Relaxed structures from a DFT study of a free-standing (-111) film of 6 cation layers cut from monoclinic (P21/c) HfO2; bare, doped with 2 N for O and 1 O vacancy per 44 Å² cell

They can include metastable forms, forms that only their symmetry keeps from distorting, and reference structures, such as a clean host or a free molecule. Many lattices were held, and may come from another functional. Learned potentials proposed many of the starting structures, and made any amorphous part.

A film (24 Hf, 2 N and 45 O atoms), relaxed in r2SCAN+rVV10:
71
Lattice="6.6928 0 0 3.2212 6.5086 0 0 0 31.8" pbc="T T F"
O 8.483 4.312 7.01
O 5.526 3.461 7.45
O 0.299 0.117 7.569
O 3.384 2.29 7.915
Hf 3.545 4.401 7.901
Hf 5.37 1.517 8.17
O 7.228 6.439 8.191
Hf 7.131 4.385 8.442
Hf 2.079 0.809 8.459
O 7.319 2.25 8.949
O 5.138 5.335 9.16
O 2.364 4.481 9.506
O 5.122 1.826 10.128
O 2.362 1.093 10.507
O 6.871 4.177 10.739
Hf 7.077 2.014 11.05
O 3.416 6.478 11.166
Hf 5.36 5.552 11.282
Hf 8.813 4.922 11.481
O 4.066 4.018 11.636
Hf 3.852 1.999 11.753
O 7.314 6.336 12.04
O 1.894 2.895 12.259
O 5.781 2.105 12.623
O 5.146 6.025 13.289
O 9.049 5.202 13.66
O 3.62 1.783 13.884
Hf 7.075 6.106 14.182
O 6.876 4.077 14.28
Hf 2.123 3.199 14.441
Hf 5.587 2.525 14.619
O 0.834 1.645 14.766
Hf 3.858 6.124 14.867
O 4.094 3.941 15.174
O 5.355 0.521 15.395
O 5.793 6.206 15.772
O 1.915 3.645 16.416
O 5.829 2.821 16.801
O 3.62 5.915 17.016
Hf 3.861 3.733 17.312
O 3.659 1.7 17.431
Hf 5.595 0.814 17.582
Hf 2.365 0.148 17.757
O 7.524 5.772 17.905
Hf 7.325 3.744 18.008
O 0.864 1.559 18.325
O 5.352 4.653 18.543
O 2.565 3.828 18.868
O 5.403 1.206 19.589
O 2.591 0.44 19.938
O 7.088 3.516 20.158
Hf 7.319 1.343 20.467
O 3.661 5.834 20.626
Hf 5.581 4.937 20.729
Hf 2.361 4.254 20.869
O 4.298 3.367 20.952
Hf 4.1 1.353 21.16
O 7.533 5.685 21.397
O 2.134 2.211 21.688
O 6.055 1.571 22.12
O 5.448 5.233 22.813
N 2.531 4.486 22.966
O 3.857 1.027 23.254
Hf 7.474 5.387 23.514
Hf 2.405 2.477 23.813
Hf 5.775 1.84 24.113
O 7.166 3.451 24.227
Hf 3.921 5.254 24.162
O 1.123 0.93 24.396
N 4.174 3.252 24.727
O 8.767 6.337 24.79

A film (24 Hf, 2 N and 45 O atoms), relaxed in r2SCAN+rVV10:
71
Lattice="6.6928 0 0 3.2212 6.5086 0 0 0 31.8" pbc="T T F"
O 8.472 4.326 6.978
O 5.515 3.479 7.419
O 0.288 0.137 7.537
O 3.372 2.313 7.897
Hf 3.533 4.422 7.87
Hf 5.358 1.536 8.14
O 7.213 6.458 8.146
Hf 2.068 0.827 8.429
Hf 7.119 4.405 8.41
O 7.308 2.269 8.921
O 5.127 5.354 9.13
O 2.348 4.515 9.472
O 5.113 1.83 10.1
O 2.351 1.105 10.479
O 6.86 4.192 10.709
Hf 7.065 2.028 11.021
O 3.407 6.494 11.152
Hf 5.349 5.565 11.255
Hf 8.803 4.934 11.452
O 4.052 4.029 11.592
Hf 3.842 2.011 11.725
O 7.305 6.347 12.016
O 1.884 2.907 12.23
O 5.768 2.131 12.593
O 5.138 6.014 13.266
O 9.041 5.204 13.636
O 3.612 1.788 13.855
Hf 7.066 6.11 14.157
O 6.87 4.083 14.278
Hf 2.115 3.202 14.415
Hf 5.58 2.525 14.593
O 0.823 1.644 14.721
Hf 3.849 6.126 14.845
O 4.089 3.941 15.153
O 5.347 0.523 15.371
O 5.783 6.226 15.747
O 1.915 3.616 16.396
O 5.823 2.811 16.782
O 3.614 5.905 16.994
Hf 3.857 3.724 17.289
O 3.659 1.693 17.437
Hf 5.588 0.805 17.572
Hf 2.365 0.135 17.736
O 7.516 5.756 17.862
Hf 7.321 3.732 17.984
O 0.868 1.547 18.295
O 5.346 4.643 18.526
O 2.561 3.837 18.847
O 5.412 1.15 19.582
O 2.588 0.416 19.936
O 7.084 3.492 20.123
Hf 7.322 1.311 20.425
O 3.664 5.802 20.63
Hf 5.576 4.904 20.708
Hf 2.358 4.228 20.845
O 4.295 3.334 20.934
Hf 4.097 1.319 21.195
O 7.528 5.641 21.388
O 2.11 2.209 21.67
O 6.109 1.551 22.091
O 5.431 5.185 22.812
N 2.54 4.461 22.965
N 3.891 1.062 23.313
Hf 7.458 5.405 23.496
Hf 2.396 2.423 23.751
Hf 5.788 1.772 24.053
Hf 3.901 5.261 24.14
O 7.095 3.452 24.234
O 1.086 0.911 24.302
O 4.119 3.315 24.789
O 8.829 6.275 24.822

A film (24 Hf, 2 N and 45 O atoms), relaxed in r2SCAN+rVV10:
71
Lattice="6.6928 0 0 3.2212 6.5086 0 0 0 31.8" pbc="T T F"
O 8.46 4.323 6.987
O 5.503 3.475 7.427
O 0.277 0.132 7.544
O 3.36 2.308 7.904
Hf 3.522 4.418 7.878
Hf 5.346 1.532 8.148
O 7.202 6.454 8.155
Hf 2.056 0.822 8.437
Hf 7.107 4.4 8.418
O 7.296 2.264 8.928
O 5.115 5.349 9.139
O 2.337 4.508 9.481
O 5.1 1.827 10.108
O 2.339 1.101 10.487
O 6.848 4.186 10.717
Hf 7.053 2.023 11.029
O 3.394 6.489 11.158
Hf 5.337 5.56 11.263
Hf 8.791 4.929 11.461
O 4.04 4.024 11.602
Hf 3.83 2.006 11.734
O 7.292 6.342 12.023
O 1.872 2.902 12.239
O 5.756 2.124 12.601
O 5.126 6.012 13.274
O 9.028 5.2 13.644
O 3.599 1.783 13.864
Hf 7.054 6.105 14.165
O 6.857 4.077 14.28
Hf 2.102 3.198 14.424
Hf 5.568 2.521 14.601
O 0.812 1.64 14.733
Hf 3.837 6.12 14.853
O 4.076 3.936 15.16
O 5.335 0.518 15.38
O 5.772 6.214 15.756
O 1.9 3.622 16.403
O 5.812 2.809 16.787
O 3.601 5.902 17.002
Hf 3.845 3.721 17.297
O 3.644 1.688 17.429
Hf 5.575 0.803 17.576
Hf 2.351 0.132 17.744
O 7.509 5.756 17.884
Hf 7.308 3.73 17.993
O 0.85 1.544 18.307
O 5.338 4.64 18.53
O 2.55 3.814 18.855
O 5.386 1.185 19.586
O 2.582 0.431 19.936
O 7.073 3.496 20.14
Hf 7.313 1.32 20.438
O 3.65 5.809 20.584
Hf 5.569 4.916 20.724
Hf 2.343 4.245 20.849
O 4.287 3.343 20.961
Hf 4.087 1.326 21.18
O 7.514 5.662 21.398
O 2.107 2.203 21.69
O 6.064 1.515 22.094
O 5.419 5.255 22.794
N 2.564 4.504 22.942
O 3.877 1.086 23.297
Hf 7.477 5.36 23.543
Hf 2.319 2.519 23.784
Hf 5.873 1.809 24.068
Hf 3.919 5.271 24.148
O 1.115 0.877 24.281
N 7.139 3.456 24.281
O 4.074 3.287 24.755
O 8.817 6.306 24.813

A film (24 Hf, 2 N and 45 O atoms), relaxed in r2SCAN+rVV10:
71
Lattice="6.6928 0 0 3.2212 6.5086 0 0 0 32.1" pbc="T T F"
O 8.479 4.324 6.989
O 5.524 3.472 7.427
O 0.298 0.128 7.542
O 3.382 2.298 7.881
Hf 3.543 4.411 7.876
Hf 5.369 1.527 8.147
O 7.228 6.449 8.178
Hf 2.078 0.82 8.435
Hf 7.128 4.394 8.42
O 7.317 2.26 8.926
O 5.135 5.346 9.135
O 2.364 4.485 9.482
O 5.12 1.84 10.104
O 2.36 1.105 10.483
O 6.869 4.186 10.715
Hf 7.074 2.023 11.029
O 3.412 6.488 11.139
Hf 5.358 5.562 11.256
Hf 8.812 4.931 11.456
O 4.064 4.028 11.612
Hf 3.851 2.009 11.73
O 7.313 6.345 12.013
O 1.892 2.905 12.238
O 5.779 2.114 12.602
O 5.142 6.037 13.26
O 9.047 5.208 13.635
O 3.618 1.793 13.86
Hf 7.074 6.114 14.153
O 6.877 4.084 14.261
Hf 2.122 3.206 14.419
Hf 5.583 2.535 14.6
O 0.834 1.654 14.75
Hf 3.854 6.131 14.839
O 4.089 3.95 15.158
O 5.349 0.53 15.368
O 5.791 6.201 15.735
O 1.917 3.652 16.404
O 5.832 2.824 16.778
O 3.614 5.936 16.99
Hf 3.845 3.74 17.308
O 3.643 1.709 17.39
Hf 5.587 0.831 17.565
Hf 2.352 0.151 17.712
O 7.517 5.783 17.888
Hf 7.326 3.751 17.978
O 0.872 1.573 18.322
O 5.338 4.64 18.509
O 2.595 3.895 18.907
O 5.382 1.309 19.548
O 2.572 0.397 19.844
O 7.038 3.516 20.082
Hf 7.384 1.399 20.46
Hf 5.682 5.006 20.679
O 3.687 5.818 20.688
Hf 2.213 4.395 20.907
Hf 4.104 1.163 21.148
N 2.375 2.369 21.506
N 7.438 5.682 21.484
O 5.925 1.854 21.954
O 5.302 4.851 22.64
O 2.507 4.5 23.014
O 3.88 1.004 23.281
Hf 2.399 2.475 23.612
O 1.045 0.893 23.717
Hf 7.266 5.387 23.755
Hf 5.796 1.795 23.977
O 7.237 3.316 24.226
Hf 4.118 5.362 24.211
O 4.16 3.172 24.57
O 8.898 6.361 24.744
O 5.842 5.604 25.111

A film (24 Hf, 2 N and 45 O atoms), relaxed in r2SCAN+rVV10:
71
Lattice="6.6928 0 0 3.2212 6.5086 0 0 0 32.2" pbc="T T F"
O 8.478 4.323 7.003
O 5.522 3.472 7.442
O 0.295 0.129 7.559
O 3.379 2.301 7.905
Hf 3.541 4.413 7.891
Hf 5.366 1.528 8.165
O 7.224 6.45 8.189
Hf 7.126 4.395 8.434
Hf 2.075 0.821 8.451
O 7.314 2.261 8.943
O 5.132 5.346 9.151
O 2.36 4.493 9.496
O 5.118 1.835 10.123
O 2.358 1.103 10.5
O 6.868 4.186 10.731
Hf 7.072 2.023 11.046
O 3.411 6.488 11.166
Hf 5.357 5.561 11.27
Hf 8.812 4.927 11.472
O 4.061 4.026 11.618
Hf 3.847 2.009 11.749
O 7.315 6.344 12.03
O 1.89 2.903 12.256
O 5.776 2.124 12.62
O 5.147 6.018 13.276
O 9.046 5.2 13.655
O 3.616 1.787 13.878
Hf 7.077 6.109 14.166
O 6.881 4.081 14.302
Hf 2.121 3.2 14.452
Hf 5.587 2.527 14.618
O 0.83 1.642 14.751
Hf 3.852 6.122 14.851
O 4.098 3.942 15.168
O 5.349 0.524 15.387
O 5.791 6.213 15.747
O 1.932 3.599 16.44
O 5.832 2.805 16.816
O 3.613 5.915 16.987
Hf 3.852 3.717 17.311
O 3.662 1.684 17.435
Hf 5.594 0.801 17.579
Hf 2.361 0.13 17.715
O 7.526 5.756 17.891
Hf 7.316 3.729 18.047
O 0.881 1.525 18.342
O 5.32 4.659 18.517
O 2.641 3.861 18.933
O 5.391 1.231 19.592
O 2.624 0.382 19.894
N 7.036 3.527 20.159
Hf 7.386 1.43 20.46
Hf 5.66 5.004 20.671
O 3.678 5.768 20.705
Hf 2.187 4.313 20.883
Hf 4.135 1.168 21.184
N 2.466 2.366 21.545
O 7.47 5.701 21.527
O 5.945 1.771 22.02
O 5.396 4.915 22.688
O 2.467 4.498 23.05
O 3.881 0.941 23.319
Hf 2.416 2.461 23.64
O 1.069 0.872 23.779
Hf 7.249 5.354 23.872
Hf 5.812 1.754 24.026
Hf 4.116 5.347 24.218
O 7.245 3.28 24.288
O 4.176 3.151 24.563
O 8.909 6.338 24.816
O 5.821 5.543 25.197

A film (24 Hf, 2 N and 45 O atoms), relaxed in r2SCAN+rVV10:
71
Lattice="6.6928 0 0 3.2212 6.5086 0 0 0 32" pbc="T T F"
O 8.481 4.351 6.983
O 5.525 3.503 7.424
O 0.299 0.163 7.537
O 3.382 2.338 7.899
Hf 3.543 4.447 7.873
Hf 5.369 1.56 8.144
O 7.223 6.483 8.152
Hf 2.078 0.852 8.433
Hf 7.129 4.43 8.414
O 7.318 2.293 8.927
O 5.136 5.379 9.133
O 2.358 4.542 9.475
O 5.124 1.85 10.105
O 2.362 1.129 10.484
O 6.871 4.215 10.714
Hf 7.074 2.05 11.028
O 0.195 0.009 11.162
Hf 5.359 5.588 11.258
Hf 8.814 4.956 11.455
O 4.059 4.05 11.585
Hf 3.854 2.034 11.73
O 7.317 6.369 12.021
O 1.893 2.929 12.238
O 5.778 2.166 12.6
O 5.149 6.017 13.268
O 9.05 5.216 13.641
O 3.622 1.807 13.858
Hf 7.076 6.127 14.16
O 6.887 4.102 14.318
Hf 2.128 3.216 14.419
Hf 5.591 2.539 14.609
O 0.831 1.659 14.712
Hf 3.856 6.142 14.849
O 4.098 3.956 15.167
O 5.354 0.54 15.378
O 5.785 6.266 15.734
O 1.946 3.574 16.422
O 5.83 2.814 16.799
O 3.618 5.91 16.993
Hf 3.855 3.729 17.305
O 3.668 1.709 17.469
Hf 5.592 0.807 17.602
Hf 2.365 0.161 17.724
O 7.514 5.75 17.826
Hf 7.356 3.725 17.99
O 0.852 1.534 18.315
O 5.363 4.645 18.496
O 2.604 3.924 18.929
O 5.378 1.098 19.628
O 2.578 0.398 19.865
O 7.087 3.446 20.061
Hf 0.65 1.304 20.491
Hf 5.576 4.845 20.56
O 3.718 5.803 20.884
Hf 2.306 4.219 20.966
O 4.351 3.359 21.146
Hf 4.041 1.226 21.217
N 2.131 2.22 21.722
N 7.229 5.507 21.689
O 6.006 1.496 22.134
O 2.644 4.545 23.127
O 3.9 1.043 23.413
Hf 2.354 2.409 23.728
Hf 7.409 5.428 23.758
Hf 5.81 1.807 24.068
O 7.199 3.357 24.144
O 1.011 0.9 24.202
Hf 3.882 5.327 24.538
O 4.104 3.217 24.762
O 5.779 5.459 24.819
O 8.825 6.344 25.017

A film (24 Hf, 2 N and 45 O atoms), relaxed in r2SCAN+rVV10:
71
Lattice="6.6928 0 0 3.2212 6.5086 0 0 0 32.2" pbc="T T F"
O 8.496 4.351 7.007
O 5.521 3.549 7.453
O 0.303 0.226 7.55
Hf 3.534 4.518 7.926
O 3.962 0.04 8.017
O 3.396 2.439 8.1
Hf 5.372 1.611 8.166
Hf 2.083 0.905 8.442
Hf 7.136 4.501 8.425
O 7.324 2.352 8.952
O 5.144 5.44 9.161
O 9 4.778 9.487
O 5.177 1.738 10.147
O 2.333 1.128 10.496
O 6.87 4.221 10.734
Hf 7.082 2.064 11.047
Hf 5.347 5.587 11.271
O 4.006 4.048 11.429
O 0.217 0.05 11.466
Hf 8.782 4.959 11.545
Hf 3.866 2.053 11.729
O 7.267 6.394 11.994
O 1.909 2.89 12.252
O 5.819 2.454 12.638
O 5.221 5.621 13.373
N 8.8 5.057 13.789
N 3.687 1.732 13.854
Hf 7.056 6.229 14.15
Hf 2.242 3.073 14.427
O 7.467 1.631 14.625
Hf 5.479 2.398 14.637
Hf 3.786 6.015 14.837
O 4.125 3.897 15.23
O 5.361 0.519 15.465
O 5.802 6.089 15.773
O 1.878 3.528 16.412
O 5.83 2.779 16.804
O 3.603 5.848 16.987
Hf 3.838 3.672 17.347
O 3.654 1.639 17.438
Hf 5.597 0.758 17.594
Hf 2.364 0.076 17.739
O 7.525 5.712 17.923
Hf 7.323 3.684 18.016
O 0.862 1.483 18.319
O 5.338 4.596 18.54
O 2.552 3.773 18.912
O 5.394 1.18 19.59
O 2.588 0.383 19.942
O 7.079 3.451 20.161
Hf 7.323 1.279 20.452
O 3.633 5.769 20.571
Hf 5.581 4.868 20.721
Hf 2.339 4.235 20.926
O 4.283 3.31 21.033
Hf 4.096 1.265 21.156
O 7.522 5.609 21.468
O 2.118 2.185 21.7
O 6.052 1.451 22.08
O 5.336 5.303 22.698
O 2.564 4.449 23.044
O 3.854 1.027 23.258
Hf 2.4 2.467 23.749
Hf 7.263 5.4 23.763
Hf 5.802 1.758 24.037
O 7.165 3.345 24.012
O 1.096 0.986 24.297
Hf 4.156 5.382 24.305
O 4.179 3.159 24.641
O 8.867 6.321 24.756
O 5.911 5.472 25.193

A film (24 Hf, 2 N and 45 O atoms), relaxed in r2SCAN+rVV10:
71
Lattice="6.6928 0 0 3.2212 6.5086 0 0 0 32.3" pbc="T T F"
O 8.495 4.355 6.998
O 5.53 3.525 7.442
O 0.308 0.2 7.562
Hf 3.548 4.485 7.901
O 3.395 2.392 8.022
O 3.989 0.01 8.096
Hf 5.379 1.588 8.166
Hf 7.136 4.467 8.425
Hf 2.086 0.879 8.471
O 7.323 2.327 8.958
O 5.15 5.41 9.163
O 2.336 4.659 9.478
O 5.156 1.792 10.144
O 2.36 1.142 10.524
O 6.874 4.221 10.738
Hf 7.07 2.067 11.06
O 0.213 0.035 11.258
Hf 5.358 5.592 11.305
O 4.04 4.044 11.531
Hf 8.811 4.99 11.478
Hf 3.893 2.03 11.754
O 7.289 6.363 12.05
O 1.91 2.941 12.256
O 5.802 2.27 12.67
O 5.143 5.852 13.353
O 9.001 5.214 13.629
O 3.621 1.732 13.825
Hf 7.052 6.096 14.231
Hf 2.114 3.141 14.316
O 6.946 4.08 14.635
Hf 5.525 2.541 14.736
O 0.848 1.644 14.849
Hf 3.823 6.034 14.953
O 5.342 0.531 15.42
N 3.794 3.831 15.405
O 5.753 6.277 15.795
O 5.889 2.751 16.871
O 3.623 5.91 17.101
Hf 3.972 3.727 17.51
O 3.671 1.686 17.612
Hf 5.59 0.759 17.655
O 7.561 5.645 17.696
Hf 2.373 0.085 17.817
Hf 7.176 3.709 18.235
O 0.87 1.533 18.414
N 5.395 4.635 18.671
O 2.469 3.875 18.879
O 5.41 1.058 19.664
O 2.596 0.395 20.039
O 7.094 3.409 20.299
Hf 0.644 1.24 20.54
O 3.64 5.751 20.743
Hf 5.577 4.859 20.808
O 4.267 3.27 21.042
Hf 2.352 4.204 21.009
Hf 4.108 1.235 21.248
O 7.527 5.581 21.546
O 2.126 2.159 21.796
O 6.051 1.468 22.163
O 5.348 5.233 22.818
O 2.562 4.409 23.12
O 3.86 0.989 23.345
Hf 2.401 2.432 23.841
Hf 7.257 5.359 23.865
Hf 5.809 1.721 24.127
O 7.179 3.309 24.155
O 1.097 0.94 24.356
Hf 4.159 5.34 24.407
O 4.178 3.121 24.734
O 8.87 6.285 24.846
O 5.912 5.45 25.302

A film (24 Hf, 2 N and 45 O atoms), relaxed in r2SCAN+rVV10:
71
Lattice="6.6928 0 0 3.2212 6.5086 0 0 0 32.3" pbc="T T F"
O 8.478 4.382 6.993
O 5.516 3.543 7.437
O 0.293 0.212 7.561
Hf 3.534 4.496 7.891
O 3.379 2.395 7.973
O 3.985 0.022 8.13
Hf 5.366 1.603 8.159
Hf 7.122 4.477 8.424
Hf 2.072 0.897 8.469
O 7.307 2.341 8.95
O 5.132 5.422 9.159
O 2.333 4.633 9.477
O 5.133 1.84 10.134
O 2.348 1.166 10.519
O 6.859 4.245 10.735
Hf 7.05 2.088 11.057
O 0.191 0.052 11.212
Hf 5.342 5.619 11.293
Hf 8.797 5.013 11.466
O 4.031 4.075 11.561
Hf 3.89 2.057 11.757
O 7.269 6.388 12.043
O 1.898 2.962 12.246
O 5.792 2.255 12.665
O 5.111 5.93 13.344
O 8.986 5.258 13.614
O 3.609 1.77 13.843
Hf 7.037 6.135 14.207
Hf 2.076 3.17 14.293
O 6.906 4.113 14.536
Hf 5.512 2.58 14.784
O 0.835 1.674 14.866
Hf 3.797 6.072 14.938
O 5.322 0.534 15.437
N 3.721 3.883 15.405
O 5.739 6.271 15.798
N 5.861 2.858 16.911
O 3.628 5.963 17.13
Hf 3.992 3.741 17.439
Hf 5.6 0.851 17.63
O 3.598 1.737 17.578
Hf 2.365 0.166 17.788
O 7.498 5.714 17.779
Hf 7.178 3.757 18.243
O 0.886 1.581 18.454
O 5.35 4.724 18.72
O 2.476 3.889 18.887
O 5.393 1.122 19.664
O 2.587 0.413 20.054
O 7.035 3.484 20.295
Hf 7.321 1.292 20.535
O 3.632 5.804 20.742
Hf 5.564 4.929 20.866
O 4.257 3.335 21.036
Hf 2.338 4.257 20.98
Hf 4.101 1.293 21.234
O 7.52 5.633 21.568
O 2.111 2.227 21.777
O 6.036 1.529 22.162
O 5.338 5.279 22.835
O 2.558 4.47 23.123
O 3.847 1.047 23.341
Hf 2.393 2.494 23.828
Hf 7.259 5.419 23.874
Hf 5.799 1.782 24.125
O 7.171 3.369 24.159
O 1.086 0.996 24.338
Hf 4.144 5.398 24.424
O 4.168 3.179 24.736
O 8.861 6.347 24.859
O 5.901 5.513 25.307
